Relaxed structures: In0.1875Al0.8125P/AlP on AlP(001)

Each layer is strained to the substrate's lattice, and an alloy is one quasirandom cell.

A superlattice of the two layers (Al44In4P48), relaxed in r2SCAN:
96
Lattice="7.7259 0 0 0 7.7259 0 0 0 33.2306" pbc="T T T"
In 0 0 0.743
Al 3.863 0 0.695
Al 0 3.863 0.736
Al 3.863 3.863 0.697
P 1.956 3.863 2.097
P 5.77 3.863 2.097
P 2.056 0 2.183
P 5.67 0 2.183
Al 1.987 1.949 3.502
Al 5.739 1.949 3.502
Al 1.987 5.777 3.502
Al 5.739 5.777 3.502
P 0 1.932 4.749
P 0 5.793 4.749
P 3.863 1.942 4.963
P 3.863 5.784 4.963
In 0 0 6.34
Al 3.863 0 6.349
In 0 3.863 6.342
Al 3.863 3.863 6.342
P 2.03 0 7.832
P 5.696 0 7.832
P 2.042 3.863 7.812
P 5.684 3.863 7.812
Al 1.982 1.944 9.178
Al 5.744 1.944 9.178
Al 1.982 5.782 9.178
Al 5.744 5.782 9.178
P 0 2.027 10.457
P 0 5.699 10.457
P 3.863 1.929 10.619
P 3.863 5.797 10.619
In 0 0 11.943
Al 0 3.863 11.932
Al 3.863 0 11.992
Al 3.863 3.863 11.985
P 1.918 3.863 13.339
P 5.808 3.863 13.339
P 2.017 0 13.437
P 5.709 0 13.437
Al 1.941 1.953 14.749
Al 5.785 1.953 14.749
Al 1.941 5.773 14.749
Al 5.785 5.773 14.749
P 0 1.936 16.106
P 3.863 1.953 16.129
P 0 5.79 16.106
P 3.863 5.773 16.129
Al 0 0 17.473
Al 3.863 0 17.473
Al 0 3.863 17.482
Al 3.863 3.863 17.511
P 1.931 0 18.844
P 5.795 0 18.844
P 1.924 3.863 18.861
P 5.802 3.863 18.861
Al 1.929 1.928 20.22
Al 5.796 1.928 20.22
Al 1.929 5.798 20.22
Al 5.796 5.798 20.22
P 0 1.93 21.589
P 3.863 1.931 21.586
P 0 5.796 21.589
P 3.863 5.795 21.586
Al 0 0 22.956
Al 3.863 0 22.955
Al 0 3.863 22.957
Al 3.863 3.863 22.956
P 1.93 0 24.321
P 5.796 0 24.321
P 1.931 3.863 24.326
P 5.795 3.863 24.326
Al 1.93 1.928 25.692
Al 5.796 1.928 25.692
Al 1.93 5.798 25.692
Al 5.796 5.798 25.692
P 0 1.928 27.064
P 3.863 1.922 27.054
P 0 5.797 27.064
P 3.863 5.804 27.054
Al 0 0 28.439
Al 3.863 0 28.44
Al 0 3.863 28.428
Al 3.863 3.863 28.401
P 1.93 0 29.813
P 5.796 0 29.813
P 1.947 3.863 29.775
P 5.779 3.863 29.775
Al 1.944 1.949 31.163
Al 5.782 1.949 31.163
Al 1.944 5.777 31.163
Al 5.782 5.777 31.163
P 0 2.03 32.494
P 0 5.696 32.494
P 3.863 1.932 32.553
P 3.863 5.794 32.553
